Relaxed structures from a DFT study of Zr on Ga's site at the intrinsic stacking fault on (111) in GaSb (F-43m)

They can include metastable forms and reference structures, such as a clean host or a free molecule. Learned potentials proposed many of the starting structures, and made any amorphous part.

A guest at one site (Ga95Sb96Zr, charge +1), relaxed in r2SCAN:
192
Lattice="13.009 -7.5107 0 0 15.0215 0 0 0 28.3559" pbc="T T T"
Sb 6.504 -3.755 2.632
Sb 10.842 -3.756 2.636
Sb 0 0 2.635
Sb 4.336 0 2.635
Sb 8.672 0 2.632
Sb 2.168 3.755 2.635
Sb 6.503 3.754 2.636
Sb 10.842 3.756 2.632
Sb 0 7.51 2.632
Sb 4.336 7.51 2.632
Sb 8.673 7.511 2.632
Sb 2.168 11.268 2.636
Ga 8.672 -5.006 3.51
Ga 6.505 -1.252 3.512
Ga 10.84 -1.251 3.51
Ga 2.169 -1.249 3.516
Ga 0.002 2.503 3.516
Ga 4.335 2.503 3.517
Ga 8.674 2.505 3.51
Ga 2.168 6.259 3.512
Ga 6.506 6.26 3.51
Ga 10.841 6.259 3.512
Ga 0 10.013 3.51
Ga 4.336 10.013 3.51
Sb 8.668 -5.005 6.165
Sb 6.505 -1.252 6.169
Sb 2.168 -1.249 6.174
Sb 10.836 -1.25 6.165
Sb 0.002 2.502 6.174
Sb 4.334 2.502 6.174
Sb 8.676 2.506 6.165
Sb 2.168 6.259 6.169
Sb 6.508 6.261 6.165
Sb 10.84 6.259 6.169
Sb 0 10.009 6.165
Sb 4.336 10.009 6.165
Ga 10.836 -6.257 7.039
Ga 8.672 -2.503 7.049
Ga 13.005 -2.501 7.039
Ga 6.509 1.254 7.039
Ga 10.841 1.252 7.048
Ga 4.341 5.01 7.039
Ga 8.673 5.008 7.049
Ga 2.168 8.762 7.049
Ga 6.505 8.762 7.048
Ga 0 12.513 7.039
Ga 4.337 12.513 7.039
Ga 2.168 1.252 7.068
Sb 8.67 -2.503 9.705
Sb 12.991 -2.492 9.695
Sb 2.168 1.251 9.734
Sb 6.522 1.26 9.695
Sb 10.84 1.251 9.703
Sb 4.352 5.018 9.695
Sb 8.674 5.008 9.705
Sb 13.007 4.986 9.695
Sb 2.167 8.759 9.705
Sb 6.504 8.762 9.703
Sb 10.821 8.771 9.695
Sb 4.337 12.497 9.695
Ga 4.368 -0.019 10.547
Ga 2.168 3.792 10.547
Ga 12.977 7.492 10.546
Ga 10.836 -3.753 10.594
Ga 8.679 -0.002 10.595
Ga 13.007 0.006 10.595
Ga 6.509 3.758 10.594
Ga 10.836 3.75 10.595
Ga 4.338 7.517 10.595
Ga 8.666 7.509 10.595
Ga 2.168 11.261 10.594
Ga 6.509 11.261 10.595
Sb 4.476 -0.081 13.225
Sb 2.168 3.917 13.225
Sb 12.865 7.427 13.225
Sb 10.834 -3.751 13.266
Sb 8.7 -0.009 13.266
Sb 13.001 0.029 13.266
Sb 10.819 3.735 13.266
Sb 6.512 3.76 13.266
Sb 4.342 7.539 13.266
Sb 8.644 7.502 13.266
Sb 6.526 11.245 13.266
Sb 2.168 11.258 13.266
Zr 2.166 1.25 14.111
Ga 8.67 -2.503 14.177
Ga 12.959 -2.452 14.187
Ga 6.574 1.269 14.187
Ga 10.84 1.251 14.185
Ga 12.989 4.937 14.188
Ga 8.675 5.009 14.178
Ga 4.386 5.058 14.187
Ga 2.167 8.759 14.177
Ga 6.504 8.762 14.185
Ga 10.77 8.78 14.188
Ga 4.356 12.448 14.187
Sb 8.673 -2.503 16.841
Sb 13.003 -2.493 16.848
Sb 6.517 1.253 16.848
Sb 10.841 1.252 16.845
Sb 4.344 5.017 16.848
Sb 8.673 5.007 16.842
Sb 13.004 4.997 16.848
Sb 2.169 8.763 16.841
Sb 6.505 8.763 16.845
Sb 10.83 8.764 16.848
Sb 4.342 12.507 16.848
Sb 2.169 1.252 16.921
Ga 6.514 -3.759 17.741
Ga 10.838 -3.752 17.737
Ga 8.682 -0.005 17.741
Ga 6.51 3.758 17.737
Ga 10.833 3.752 17.741
Ga 0.002 7.521 17.741
Ga 4.337 7.521 17.74
Ga 8.666 7.506 17.741
Ga 2.169 11.262 17.737
Ga 4.376 -0.022 17.759
Ga 2.169 3.801 17.759
Ga 12.972 7.489 17.759
Sb 6.506 -3.757 20.389
Sb 10.839 -3.754 20.386
Sb 4.344 -0.004 20.403
Sb 8.675 -0.001 20.388
Sb 2.168 3.764 20.403
Sb 6.506 3.756 20.386
Sb 10.839 3.753 20.389
Sb -0.001 7.513 20.389
Sb 4.337 7.513 20.388
Sb 8.67 7.51 20.389
Sb 13.002 7.506 20.404
Sb 2.168 11.264 20.386
Ga 8.674 -5.008 21.272
Ga 13.005 -5.005 21.27
Ga 6.515 -1.258 21.277
Ga 10.843 -1.252 21.271
Ga 4.341 2.506 21.27
Ga 8.672 2.502 21.271
Ga 2.168 6.271 21.277
Ga 6.503 6.259 21.271
Ga 10.831 6.253 21.278
Ga 0 10.016 21.272
Ga 4.338 10.016 21.271
Ga 2.169 13.765 21.27
Sb 8.673 -5.008 23.923
Sb 2.168 -1.252 23.922
Sb 6.507 -1.253 23.927
Sb 10.841 -1.252 23.922
Sb 0 2.504 23.922
Sb 4.337 2.504 23.922
Sb 8.672 2.503 23.922
Sb 2.168 6.262 23.927
Sb 6.504 6.259 23.922
Sb 10.838 6.257 23.927
Sb 0 10.015 23.923
Sb 4.336 10.015 23.922
Ga 10.841 -6.259 24.804
Ga 4.337 -2.504 24.804
Ga 8.676 -2.505 24.806
Ga 2.169 1.252 24.802
Ga 6.505 1.252 24.804
Ga 10.841 1.252 24.803
Ga 0 5.008 24.804
Ga 4.337 5.007 24.804
Ga 8.67 5.006 24.806
Ga 2.169 8.766 24.806
Ga 6.505 8.763 24.803
Ga 0 12.518 24.804
Sb 10.841 -6.259 27.456
Sb 4.336 -2.503 27.456
Sb 8.674 -2.504 27.458
Sb 2.168 1.252 27.455
Sb 6.504 1.252 27.456
Sb 10.841 1.252 27.455
Sb 0 5.007 27.456
Sb 4.336 5.007 27.456
Sb 8.671 5.006 27.458
Sb 2.168 8.764 27.458
Sb 6.504 8.762 27.455
Sb 0 12.518 27.456
Ga 6.505 -3.755 28.335
Ga 10.842 -3.756 28.338
Ga 0.001 0 28.336
Ga 4.336 0 28.336
Ga 8.673 0 28.335
Ga 2.169 3.755 28.336
Ga 6.503 3.755 28.338
Ga 10.841 3.756 28.335
Ga 0 7.511 28.335
Ga 4.337 7.511 28.335
Ga 8.673 7.511 28.335
Ga 2.168 11.268 28.338

A guest at one site (Ga95Sb96Zr, charge +1), relaxed in r2SCAN:
192
Lattice="13.009 -7.5107 0 0 15.0215 0 0 0 28.3559" pbc="T T T"
Sb 6.498 -3.752 2.623
Sb 10.84 -3.754 2.627
Sb 0 0 2.63
Sb 4.338 0 2.627
Sb 8.673 0 2.63
Sb 2.169 3.757 2.627
Sb 6.511 3.759 2.623
Sb 10.84 3.754 2.627
Sb 0 7.503 2.623
Sb 4.337 7.511 2.63
Sb 8.671 7.511 2.627
Sb 2.169 11.265 2.627
Ga 8.667 -5.003 3.492
Ga 2.17 -1.252 3.504
Ga 6.505 -1.251 3.509
Ga 10.841 -1.252 3.509
Ga 0.001 2.505 3.504
Ga 4.344 2.508 3.491
Ga 8.674 2.503 3.509
Ga 2.17 6.259 3.509
Ga 6.505 6.26 3.509
Ga 10.84 6.258 3.504
Ga 0.001 10.007 3.492
Ga 4.336 10.014 3.509
Sb 8.651 -4.995 6.146
Sb 4.358 2.516 6.146
Sb 0 9.99 6.146
Sb 2.177 -1.257 6.163
Sb 6.505 -1.252 6.167
Sb 10.84 -1.251 6.167
Sb 0 2.513 6.163
Sb 8.672 2.503 6.167
Sb 2.169 6.259 6.167
Sb 6.504 6.259 6.167
Sb 10.832 6.254 6.163
Sb 4.337 10.013 6.167
Ga 10.822 -6.248 6.992
Ga 2.189 1.263 6.992
Ga 0 12.495 6.992
Ga 4.344 -2.508 7.053
Ga 8.674 -2.499 7.051
Ga 6.508 1.249 7.051
Ga 10.837 1.251 7.051
Ga 0 5.015 7.052
Ga 4.336 5.012 7.051
Ga 8.666 5.003 7.052
Ga 2.173 8.761 7.051
Ga 6.502 8.76 7.051
Sb 10.723 -6.191 9.663
Sb 4.343 -2.508 9.709
Sb 8.654 -2.487 9.707
Sb 10.838 1.227 9.708
Sb 2.288 1.321 9.663
Sb 6.528 1.26 9.707
Sb 0 5.015 9.709
Sb 4.355 5.023 9.707
Sb 8.665 5.003 9.709
Sb 2.174 8.738 9.707
Sb 6.482 8.772 9.708
Sb 0 12.381 9.662
Ga 6.507 -3.756 10.616
Ga 10.823 -3.696 10.622
Zr 0.001 0 10.621
Ga 4.397 -0.015 10.622
Ga 8.673 0 10.618
Ga 10.798 3.711 10.622
Ga 2.186 3.815 10.622
Ga 6.502 3.754 10.617
Ga 0.001 7.513 10.616
Ga 4.337 7.511 10.618
Ga 8.613 7.495 10.622
Ga 2.211 11.221 10.622
Sb 6.504 -3.756 13.282
Sb 10.836 -3.746 13.285
Sb 4.347 -0.002 13.286
Sb 8.672 -0.001 13.281
Sb 10.834 3.746 13.286
Sb 2.172 3.765 13.286
Sb 6.504 3.755 13.282
Sb 0 7.51 13.282
Sb 4.336 7.51 13.281
Sb 8.662 7.509 13.286
Sb 2.174 11.257 13.285
Sb 0 -0.001 13.413
Ga 10.791 -6.232 14.216
Ga 8.664 -2.5 14.182
Ga 10.84 1.242 14.182
Ga 2.216 1.279 14.216
Ga 6.511 1.255 14.182
Ga -0.001 5.01 14.182
Ga 4.343 5.011 14.182
Ga 8.668 5.004 14.182
Ga 2.168 8.753 14.182
Ga 6.496 8.766 14.182
Ga -0.001 12.461 14.216
Ga 4.339 12.515 14.182
Sb 4.338 -2.504 16.847
Sb 8.671 -2.501 16.846
Sb 10.841 1.249 16.846
Sb 6.508 1.253 16.846
Sb 0.001 5.008 16.847
Sb 4.34 5.009 16.846
Sb 8.673 5.007 16.847
Sb 2.17 8.759 16.846
Sb 6.502 8.764 16.846
Sb 10.83 -6.252 16.872
Sb 2.181 1.259 16.872
Sb 0.001 12.504 16.872
Ga 6.507 -3.755 17.735
Ga 10.84 -3.743 17.742
Ga 0.001 0 17.73
Ga 4.349 -0.004 17.742
Ga 8.674 0 17.735
Ga 10.833 3.748 17.742
Ga 2.171 3.768 17.742
Ga 6.505 3.755 17.735
Ga 0.001 7.512 17.735
Ga 4.338 7.511 17.735
Ga 8.663 7.507 17.742
Ga 2.179 11.259 17.742
Sb 6.505 -3.756 20.384
Sb 10.841 -3.753 20.389
Sb 0 0 20.381
Sb 4.339 -0.002 20.389
Sb 8.673 0 20.384
Sb 2.168 3.758 20.389
Sb 6.504 3.755 20.384
Sb 10.838 3.753 20.389
Sb 0 7.511 20.384
Sb 4.336 7.51 20.384
Sb 8.67 7.509 20.389
Sb 2.171 11.264 20.389
Ga 8.673 -5.007 21.265
Ga 2.169 -1.252 21.264
Ga 6.508 -1.254 21.267
Ga 10.841 -1.249 21.267
Ga 0.001 2.503 21.264
Ga 4.337 2.504 21.265
Ga 8.67 2.502 21.267
Ga 2.169 6.262 21.267
Ga 6.502 6.257 21.267
Ga 10.842 6.259 21.263
Ga 0.001 10.014 21.265
Ga 4.34 10.013 21.267
Sb 8.673 -5.007 23.917
Sb 2.167 -1.252 23.916
Sb 6.506 -1.253 23.918
Sb 10.841 -1.251 23.918
Sb 0 2.502 23.916
Sb 4.337 2.503 23.917
Sb 8.672 2.503 23.919
Sb 2.168 6.26 23.918
Sb 6.504 6.258 23.919
Sb 10.842 6.259 23.916
Sb 0 10.014 23.917
Sb 4.337 10.013 23.918
Ga 10.841 -6.259 24.796
Ga 4.336 -2.503 24.794
Ga 8.674 -2.504 24.798
Ga 2.169 1.252 24.796
Ga 6.505 1.251 24.798
Ga 10.841 1.252 24.798
Ga 0.001 5.006 24.794
Ga 4.336 5.007 24.798
Ga 8.674 5.008 24.794
Ga 2.169 8.763 24.798
Ga 6.506 8.762 24.798
Ga 0.001 12.518 24.796
Sb 4.335 -2.503 27.447
Sb 0 5.005 27.447
Sb 8.675 5.008 27.447
Sb 10.841 -6.259 27.45
Sb 8.673 -2.503 27.451
Sb 2.168 1.251 27.45
Sb 6.505 1.252 27.451
Sb 10.841 1.251 27.451
Sb 4.337 5.007 27.451
Sb 2.169 8.762 27.451
Sb 6.504 8.762 27.451
Sb 0 12.518 27.45
Ga 6.503 -3.754 28.325
Ga 10.842 -3.755 28.327
Ga 0.001 0 28.329
Ga 4.337 0 28.327
Ga 8.673 0 28.33
Ga 2.169 3.756 28.327
Ga 6.508 3.757 28.325
Ga 10.841 3.755 28.328
Ga 0.001 7.508 28.325
Ga 4.337 7.511 28.33
Ga 8.673 7.511 28.327
Ga 2.169 11.266 28.327

A guest at one site (Ga95Sb96Zr, charge +1), relaxed in r2SCAN:
192
Lattice="13.009 -7.5107 0 0 15.0215 0 0 0 28.3559" pbc="T T T"
Sb 6.506 -3.756 2.641
Sb 10.842 -3.756 2.64
Sb 0 0 2.638
Sb 4.336 0 2.64
Sb 8.673 0 2.638
Sb 2.168 3.754 2.64
Sb 6.503 3.754 2.641
Sb 10.842 3.756 2.64
Sb 0 7.512 2.641
Sb 4.337 7.511 2.638
Sb 8.674 7.511 2.64
Sb 2.168 11.267 2.64
Ga 8.675 -5.008 3.521
Ga 2.168 -1.251 3.521
Ga 6.505 -1.251 3.518
Ga 10.841 -1.252 3.518
Ga 0.001 2.503 3.52
Ga 4.336 2.503 3.521
Ga 8.674 2.503 3.518
Ga 2.169 6.259 3.518
Ga 6.505 6.259 3.518
Ga 10.842 6.26 3.52
Ga 0.001 10.016 3.521
Ga 4.337 10.014 3.518
Sb 8.675 -5.008 6.176
Sb 2.168 -1.252 6.176
Sb 6.505 -1.251 6.172
Sb 10.84 -1.252 6.172
Sb 0 2.503 6.176
Sb 4.335 2.502 6.176
Sb 8.673 2.503 6.172
Sb 2.169 6.259 6.172
Sb 6.505 6.26 6.172
Sb 10.842 6.259 6.176
Sb 0 10.016 6.176
Sb 4.336 10.014 6.172
Ga 4.338 -2.504 7.049
Ga 0.001 5.008 7.049
Ga 8.673 5.007 7.049
Ga 10.843 -6.26 7.058
Ga 8.673 -2.503 7.051
Ga 2.167 1.251 7.058
Ga 6.506 1.252 7.051
Ga 10.842 1.251 7.051
Ga 4.338 5.008 7.051
Ga 2.169 8.762 7.051
Ga 6.505 8.763 7.051
Ga 0.001 12.52 7.058
Sb 10.843 -6.26 9.715
Sb 4.34 -2.506 9.703
Sb 8.671 -2.502 9.705
Sb 10.84 1.249 9.704
Sb 2.166 1.25 9.715
Sb 6.507 1.252 9.704
Sb 0 5.011 9.703
Sb 4.339 5.009 9.704
Sb 8.669 5.005 9.703
Sb 2.169 8.759 9.705
Sb 6.502 8.763 9.704
Sb 0 12.52 9.715
Ga 6.507 -3.756 10.591
Ga 10.841 -3.751 10.582
Ga 0.001 0 10.611
Ga 4.341 -0.002 10.582
Ga 8.673 0 10.591
Ga 2.169 3.76 10.582
Ga 6.503 3.754 10.591
Ga 10.838 3.752 10.582
Ga 0.001 7.513 10.591
Ga 4.337 7.511 10.591
Ga 8.669 7.509 10.582
Ga 2.173 11.263 10.582
Sb 6.507 -3.757 13.264
Sb 10.84 -3.735 13.255
Sb 0 0 13.296
Sb 4.355 -0.01 13.255
Sb 8.673 0 13.263
Sb 10.823 3.744 13.255
Sb 2.169 3.776 13.255
Sb 6.502 3.753 13.264
Sb 0 7.514 13.264
Sb 4.337 7.51 13.263
Sb 8.655 7.501 13.255
Sb 2.186 11.255 13.255
Ga 10.808 -6.241 14.111
Ga 2.199 1.269 14.112
Ga -0.001 12.48 14.111
Ga 4.341 -2.508 14.158
Ga 8.667 -2.499 14.158
Ga 10.838 1.245 14.159
Ga 6.51 1.252 14.159
Ga -0.001 5.013 14.158
Ga 4.34 5.011 14.159
Ga 8.666 5.003 14.158
Ga 2.17 8.755 14.158
Ga 6.497 8.763 14.159
Sb 10.689 -6.171 16.787
Sb 4.345 -2.509 16.827
Sb 8.651 -2.482 16.828
Sb 10.834 1.221 16.828
Sb 2.322 1.34 16.789
Sb 6.534 1.26 16.828
Sb 0 5.017 16.827
Sb 4.359 5.028 16.828
Sb 8.664 5.002 16.827
Sb 2.177 8.732 16.828
Sb 6.475 8.771 16.828
Sb 0 12.342 16.787
Zr 0 0 17.627
Ga 6.508 -3.757 17.735
Ga 10.821 -3.682 17.745
Ga 4.411 -0.02 17.746
Ga 8.673 0 17.742
Ga 10.788 3.701 17.745
Ga 2.189 3.829 17.746
Ga 6.501 3.753 17.736
Ga 0.001 7.514 17.735
Ga 4.337 7.511 17.742
Ga 8.599 7.491 17.745
Ga 2.222 11.211 17.745
Sb 6.502 -3.754 20.384
Sb 10.832 -3.748 20.391
Sb 4.348 0.004 20.391
Sb 8.673 0 20.389
Sb 10.839 3.744 20.391
Sb 2.177 3.763 20.391
Sb 6.507 3.757 20.384
Sb 0.001 7.508 20.384
Sb 4.337 7.511 20.389
Sb 8.663 7.514 20.391
Sb 2.17 11.255 20.391
Sb 0.001 0 20.451
Ga 8.666 -5.003 21.275
Ga 2.203 -1.271 21.292
Ga 6.512 -1.255 21.279
Ga 10.842 -1.245 21.279
Ga 0.001 2.543 21.292
Ga 4.344 2.508 21.275
Ga 8.667 2.5 21.279
Ga 10.809 6.24 21.292
Ga 2.17 6.267 21.279
Ga 6.499 6.255 21.279
Ga 0.001 10.006 21.275
Ga 4.343 10.011 21.279
Sb 8.671 -5.006 23.925
Sb 2.174 -1.255 23.938
Sb 6.507 -1.253 23.929
Sb 10.84 -1.25 23.929
Sb 0 2.51 23.938
Sb 4.339 2.505 23.925
Sb 8.671 2.502 23.929
Sb 2.169 6.261 23.929
Sb 6.502 6.258 23.928
Sb 10.835 6.255 23.939
Sb 0 10.012 23.925
Sb 4.338 10.012 23.929
Ga 10.838 -6.257 24.809
Ga 4.345 -2.509 24.815
Ga 8.675 -2.504 24.812
Ga 2.173 1.254 24.808
Ga 6.504 1.251 24.812
Ga 10.841 1.253 24.812
Ga 0.001 5.017 24.815
Ga 4.336 5.007 24.812
Ga 8.665 5.002 24.815
Ga 2.169 8.764 24.812
Ga 6.506 8.761 24.812
Ga 0.001 12.513 24.809
Sb 10.841 -6.259 27.46
Sb 4.338 -2.505 27.465
Sb 8.673 -2.504 27.462
Sb 2.168 1.252 27.46
Sb 6.504 1.251 27.462
Sb 10.841 1.252 27.462
Sb 0 5.008 27.465
Sb 4.336 5.007 27.462
Sb 8.671 5.006 27.465
Sb 2.168 8.763 27.462
Sb 6.505 8.762 27.462
Sb 0 12.518 27.46
Ga 6.507 -3.757 28.345
Ga 10.841 -3.756 28.343
Ga 0.001 0 28.341
Ga 4.337 0 28.343
Ga 8.673 0 28.342
Ga 2.169 3.755 28.343
Ga 6.503 3.754 28.345
Ga 10.842 3.755 28.343
Ga 0.001 7.513 28.345
Ga 4.337 7.511 28.342
Ga 8.674 7.511 28.343
Ga 2.168 11.266 28.343

A guest at one site (Ga95Sb96Zr, charge +1), relaxed in r2SCAN:
192
Lattice="13.009 -7.5107 0 0 15.0215 0 0 0 28.3559" pbc="T T T"
Ga 6.511 -3.758 -0.002
Ga 10.835 -3.752 -0.001
Ga 4.384 -0.027 0.033
Ga 8.68 -0.002 -0.001
Ga 2.169 3.811 0.034
Ga 6.512 3.759 -0.001
Ga 10.836 3.752 -0.001
Ga 0.001 7.518 -0.002
Ga 4.338 7.518 -0.001
Ga 8.668 7.508 -0.001
Ga 12.964 7.484 0.034
Ga 2.169 11.259 -0.001
Sb 6.506 -3.757 2.649
Sb 10.839 -3.754 2.648
Sb 8.675 -0.001 2.649
Sb 6.507 3.757 2.648
Sb 10.839 3.753 2.649
Sb -0.001 7.514 2.649
Sb 4.337 7.513 2.649
Sb 8.67 7.51 2.649
Sb 2.168 11.264 2.648
Sb 4.348 -0.007 2.675
Sb 2.168 3.769 2.676
Sb 12.997 7.504 2.676
Ga 8.674 -5.008 3.533
Ga 13.004 -5.003 3.535
Ga 6.519 -1.26 3.544
Ga 10.843 -1.251 3.533
Ga 4.342 2.507 3.535
Ga 8.673 2.502 3.533
Ga 2.168 6.276 3.544
Ga 6.503 6.26 3.533
Ga 10.827 6.251 3.545
Ga -0.001 10.016 3.533
Ga 4.338 10.016 3.533
Ga 2.169 13.764 3.535
Sb 8.673 -5.007 6.184
Sb 2.168 -1.253 6.186
Sb 6.508 -1.254 6.192
Sb 10.841 -1.252 6.184
Sb -0.001 2.504 6.186
Sb 4.337 2.504 6.186
Sb 8.672 2.503 6.184
Sb 2.168 6.263 6.192
Sb 6.504 6.259 6.184
Sb 10.837 6.257 6.193
Sb 0 10.015 6.184
Sb 4.336 10.015 6.184
Ga 10.84 -6.258 7.067
Ga 4.337 -2.504 7.067
Ga 8.677 -2.505 7.069
Ga 2.168 1.252 7.065
Ga 6.506 1.252 7.067
Ga 10.841 1.252 7.064
Ga 0 5.009 7.067
Ga 4.337 5.009 7.067
Ga 8.669 5.005 7.069
Ga 2.168 8.767 7.069
Ga 6.505 8.763 7.064
Ga 0 12.517 7.067
Sb 10.84 -6.259 9.717
Sb 4.336 -2.504 9.717
Sb 8.674 -2.504 9.718
Sb 2.168 1.252 9.716
Sb 6.504 1.252 9.717
Sb 10.84 1.252 9.715
Sb -0.001 5.007 9.717
Sb 4.336 5.007 9.717
Sb 8.671 5.006 9.719
Sb 2.168 8.764 9.718
Sb 6.504 8.763 9.715
Sb 0 12.518 9.717
Ga 6.505 -3.756 10.599
Ga 10.842 -3.755 10.602
Ga 0 0 10.6
Ga 4.336 0 10.6
Ga 8.673 0.001 10.599
Ga 2.168 3.756 10.6
Ga 6.504 3.755 10.602
Ga 10.841 3.755 10.599
Ga 0 7.512 10.599
Ga 4.337 7.511 10.599
Ga 8.672 7.511 10.599
Ga 2.168 11.267 10.602
Sb 10.84 -3.755 13.27
Sb 0 0 13.269
Sb 4.335 0 13.269
Sb 8.672 0.001 13.268
Sb 13.007 -0.001 13.267
Sb 2.168 3.754 13.269
Sb 6.505 3.755 13.27
Sb 10.841 3.754 13.268
Sb 4.337 7.51 13.267
Sb 8.672 7.511 13.268
Sb 2.168 11.265 13.27
Sb 6.503 11.265 13.268
Ga 4.336 -2.504 14.155
Ga 8.669 -2.503 14.153
Ga 2.167 1.251 14.157
Ga 6.503 1.251 14.155
Ga 10.84 1.251 14.157
Ga -0.001 5.007 14.155
Ga 4.335 5.007 14.155
Ga 8.674 5.008 14.153
Ga 13.007 5.006 14.155
Ga 2.167 8.759 14.152
Ga 6.503 8.762 14.157
Ga 10.839 8.761 14.155
Sb 10.84 -6.259 16.824
Sb 4.339 -2.505 16.824
Sb 8.668 -2.5 16.821
Sb 2.169 1.252 16.827
Sb 6.508 1.252 16.824
Sb 10.842 1.252 16.826
Sb 0.001 5.009 16.824
Sb 4.339 5.009 16.824
Sb 8.68 5.011 16.821
Sb 2.17 8.756 16.82
Sb 6.506 8.763 16.826
Sb 0 12.516 16.824
Ga 6.506 -3.756 17.71
Ga 10.837 -3.752 17.694
Ga 0 -0.001 17.705
Ga 4.34 0 17.705
Ga 8.675 0.001 17.71
Ga 2.17 3.757 17.705
Ga 6.512 3.759 17.694
Ga 10.843 3.755 17.71
Ga 0.001 7.511 17.71
Ga 4.339 7.511 17.71
Ga 8.674 7.512 17.71
Ga 2.17 11.259 17.694
Sb 10.821 -3.744 20.346
Sb 6.525 3.766 20.346
Sb 2.169 11.241 20.346
Sb 6.506 -3.757 20.365
Sb 4.346 -0.006 20.361
Sb 8.674 0 20.365
Sb 2.169 3.765 20.361
Sb 10.841 3.753 20.365
Sb 0 7.511 20.365
Sb 4.338 7.511 20.365
Sb 8.672 7.51 20.366
Sb 13 7.504 20.361
Ga 12.992 -4.997 21.19
Ga 6.513 -1.257 21.249
Ga 10.843 -1.247 21.249
Ga 4.355 2.513 21.191
Ga 8.677 2.5 21.25
Ga 13.006 2.502 21.25
Ga 2.169 6.268 21.249
Ga 6.504 6.263 21.25
Ga 10.834 6.254 21.249
Ga 4.342 10.013 21.249
Ga 8.671 10.011 21.25
Ga 2.169 13.748 21.19
Sb 12.887 -4.937 23.862
Sb 6.513 -1.257 23.906
Sb 10.823 -1.235 23.907
Sb 8.696 2.511 23.907
Sb 13.005 2.479 23.908
Sb 4.459 2.574 23.864
Sb 2.169 6.268 23.906
Sb 6.524 6.274 23.907
Sb 10.833 6.253 23.906
Sb 4.343 9.99 23.907
Sb 8.65 10.022 23.908
Sb 2.169 13.626 23.862
Ga 8.676 -2.505 24.811
Ga 12.993 -2.441 24.816
Ga 6.567 1.234 24.817
Zr 2.168 1.25 24.802
Ga 10.842 1.252 24.814
Ga 8.67 5.005 24.812
Ga 12.964 4.962 24.817
Ga 4.353 5.069 24.817
Ga 10.78 8.745 24.817
Ga 2.17 8.765 24.811
Ga 6.506 8.762 24.814
Ga 4.383 12.472 24.817
Sb 10.832 -6.255 27.468
Sb 8.672 -2.502 27.461
Sb 13.001 -2.497 27.467
Sb 6.515 1.256 27.468
Sb 10.842 1.252 27.464
Sb 4.346 5.014 27.468
Sb 8.675 5.008 27.462
Sb 2.169 8.761 27.461
Sb 6.506 8.763 27.464
Sb 0 12.508 27.468
Sb 4.338 12.507 27.467
Sb 2.169 1.253 27.608
